Relaxed structures from a DFT study of BCl3 adsorbed on a free monolayer of h-BN

They can include metastable forms and reference structures, such as a clean host or a free molecule. Learned potentials proposed many of the starting structures, and made any amorphous part.

A slab (B26Cl3N25), relaxed in r2SCAN+rVV10 with the first atom held:
54
Lattice="12.5026 0 0 -6.2513 10.8276 0 0 0 21" pbc="T T F"
B 0 1.444 5.028
N 1.25 0.722 5.041
N 3.751 0.722 5.048
N 6.252 0.722 5.041
N 8.752 0.721 5.01
N 11.252 0.722 5.03
B 2.501 1.444 5.043
B 5.001 1.444 5.046
B 7.502 1.444 5.028
B 10.002 1.442 5.025
N 0 2.887 5.01
N 2.501 2.887 5.04
N 5.001 2.887 5.045
N 7.502 2.887 5.03
N 10.002 2.887 5.043
B -1.248 3.61 5.025
B 1.25 3.609 5.029
B 3.751 3.609 5.044
B 6.251 3.609 5.039
B 8.75 3.611 5.026
N -1.25 5.053 5.029
N 1.25 5.053 5.037
N 3.751 5.053 5.045
N 6.252 5.053 5.038
N 8.752 5.053 5.011
B -2.501 5.775 5.028
B 0 5.775 5.038
B 2.501 5.775 5.044
B 5.001 5.775 5.044
B 7.501 5.775 5.029
N -2.501 7.218 5.041
N 0 7.218 5.044
N 2.501 7.218 5.045
N 5.001 7.218 5.045
N 7.502 7.218 5.04
B -3.751 7.94 5.043
B -1.25 7.94 5.045
B 1.25 7.94 5.044
B 3.751 7.94 5.044
B 6.251 7.94 5.044
N -3.751 9.384 5.048
N -1.25 9.384 5.048
N 1.25 9.384 5.039
N 3.751 9.384 5.037
N 6.251 9.384 5.045
B -5.001 10.106 5.046
B -2.5 10.106 5.049
B 0 10.106 5.043
B 2.501 10.106 5.028
B 5.001 10.106 5.038
Cl 8.922 1.537 8.4
Cl -0.767 2.623 8.4
B 10.016 2.892 8.385
Cl 9.389 4.516 8.4

A slab (B26Cl3N25), relaxed in r2SCAN+rVV10 with the first atom held:
54
Lattice="12.5026 0 0 -6.2513 10.8276 0 0 0 21" pbc="T T F"
B 0 1.444 5.028
N 1.25 0.722 5.027
N 3.751 0.722 5.034
N 6.251 0.722 5.035
N 8.752 0.722 5.035
N 11.252 0.722 5.029
B 2.5 1.444 5.034
B 5.001 1.444 5.038
B 7.502 1.444 5.036
B 10.002 1.444 5.031
N 0 2.888 5.028
N 2.5 2.888 5.04
N 5.001 2.888 5.044
N 7.502 2.888 5.035
N 10.002 2.888 5.026
B -1.25 3.609 5.021
B 1.25 3.609 5.035
B 3.751 3.61 5.043
B 6.252 3.61 5.039
B 8.752 3.609 5.024
N -1.25 5.053 5.01
N 1.25 5.053 5.035
N 3.751 5.053 5.043
N 6.252 5.053 5.035
N 8.752 5.053 5.011
B -2.501 5.773 5.016
B 0 5.775 5.019
B 2.5 5.775 5.038
B 5.001 5.775 5.038
B 7.502 5.775 5.019
N -2.501 7.219 5.035
N 0 7.219 5.013
N 2.5 7.219 5.035
N 5.001 7.219 5.033
N 7.502 7.219 5.008
B -3.753 7.942 5.014
B -1.248 7.942 5.017
B 1.25 7.941 5.026
B 3.751 7.941 5.035
B 6.251 7.941 5.022
N -3.751 9.384 5.008
N -1.25 9.384 5.011
N 1.25 9.384 5.03
N 3.751 9.384 5.034
N 6.251 9.384 5.023
B -5.001 10.106 5.019
B -2.501 10.106 5.018
B 0 10.106 5.026
B 2.501 10.106 5.034
B 5.001 10.106 5.03
Cl -1.028 6.331 8.39
Cl 8.461 6.376 8.387
B -2.522 7.224 8.371
Cl -2.492 8.965 8.388

A slab (B26Cl3N25), relaxed in r2SCAN+rVV10 with the first atom held:
54
Lattice="12.5026 0 0 -6.2513 10.8276 0 0 0 21" pbc="T T F"
B 0 1.444 5.028
N 1.25 0.722 5.036
N 8.751 0.722 5.044
N 11.251 0.723 5.034
B 10 1.444 5.035
N -0.001 2.888 5.034
N 10.002 2.888 5.041
B -1.251 3.611 5.037
N -1.251 5.054 5.048
N 3.75 0.723 5.078
N 6.25 0.723 5.081
B 2.499 1.444 5.061
B 5 1.444 5.084
B 7.501 1.444 5.067
N 2.499 2.888 5.071
N 5 2.888 5.09
N 7.501 2.888 5.077
B 1.249 3.61 5.061
B 3.75 3.61 5.088
B 6.25 3.61 5.09
B 8.751 3.61 5.067
N 1.249 5.053 5.075
N 3.75 5.053 5.095
N 6.25 5.053 5.097
N 8.751 5.053 5.079
B -2.501 5.775 5.07
B -0.001 5.775 5.068
B 2.5 5.775 5.089
B 5 5.775 5.098
B 7.501 5.775 5.091
N -2.502 7.219 5.083
N -0.001 7.219 5.082
N 2.5 7.219 5.091
N 5 7.219 5.095
N 7.501 7.219 5.091
B -3.752 7.941 5.085
B -1.251 7.941 5.083
B 1.249 7.941 5.086
B 3.75 7.941 5.089
B 6.25 7.941 5.088
N -3.752 9.385 5.078
N -1.251 9.385 5.084
N 1.249 9.385 5.081
N 3.75 9.385 5.074
N 6.25 9.385 5.071
B -5.002 10.107 5.062
B -2.502 10.107 5.08
B -0.001 10.106 5.081
B 2.5 10.107 5.066
B 5 10.106 5.061
Cl 0.232 1.268 8.425
Cl 9.72 1.265 8.428
B 11.227 2.137 8.424
Cl -1.278 3.877 8.433
